Relaxed point defects in Hg4BeSe5 (I-4)

Each is one defect in a periodic cell, named by the atoms that it adds and removes. Nearby atoms may have rearranged, and its site needn't be the most stable one. Unless it was free, the lattice is the bulk crystal's, which may come from another functional.

One Hg vacancy (Be6Hg23Se30), relaxed in r2SCAN+rVV10:
59
Lattice="4.6689 4.6689 8.9379 0 0 17.8758 9.3377 -9.3377 0" pbc="T T T"
Se 3.827 -2.904 1.807
Hg 2.367 -0.801 2.93
Be 4.712 -4.606 2.969
Se 6.439 -3.988 4.254
Se 4.583 -0.11 4.375
Se 8.836 -7.61 4.638
Hg 5.694 -2.06 5.876
Hg 7.335 -5.992 5.979
Hg 3.926 1.515 6.261
Se 7.643 -0.75 7.212
Se 9.289 -4.545 7.258
Se 1.627 0.699 7.269
Se 3.911 -3.002 7.679
Hg 10.347 -6.458 8.644
Hg 8.401 -2.692 8.926
Hg 2.599 -1.071 9.033
Hg 6.691 0.973 8.99
Be 4.653 4.653 8.964
Se 12.286 -5.449 10.17
Se 6.362 -3.861 10.191
Se 4.626 0.014 10.389
Se 8.706 -7.496 10.524
Se 10.165 -1.674 10.674
Hg 7.411 -5.62 11.896
Hg 5.649 -1.922 11.875
Hg 3.564 1.934 11.879
Hg 11.597 -3.628 11.993
Se 7.694 -0.768 13.175
Se 1.511 0.756 13.189
Se 9.413 -4.567 13.297
Se 3.888 -2.951 13.6
Se 5.318 2.922 13.658
Hg 10.412 -6.483 14.784
Hg 8.357 -2.735 14.848
Be 13.91 -4.67 14.891
Be 4.666 -4.585 14.92
Hg 2.762 -0.885 14.857
Hg 6.678 0.981 14.901
Se 6.313 -3.778 16.224
Se 12.284 -5.396 16.266
Se 4.678 0.038 16.416
Se 8.607 -7.674 16.505
Se 10.081 -1.753 16.668
Hg 7.042 -5.913 17.563
Be 9.341 -0.014 17.897
Hg 3.456 1.883 17.918
Hg 5.573 -1.875 18.011
Hg 11.245 -3.66 18.107
Se 7.742 -0.89 19.241
Se 1.412 0.98 19.232
Se 5.331 2.932 19.601
Se 10.079 -4.96 20.145
Be 13.875 -4.573 20.693
Hg 8.584 -2.827 20.933
Hg 6.635 0.931 20.88
Se 11.917 -5.331 21.657
Se 10.21 -1.555 22.612
Hg 11.417 -3.725 23.701
Se 5.484 3.026 25.518
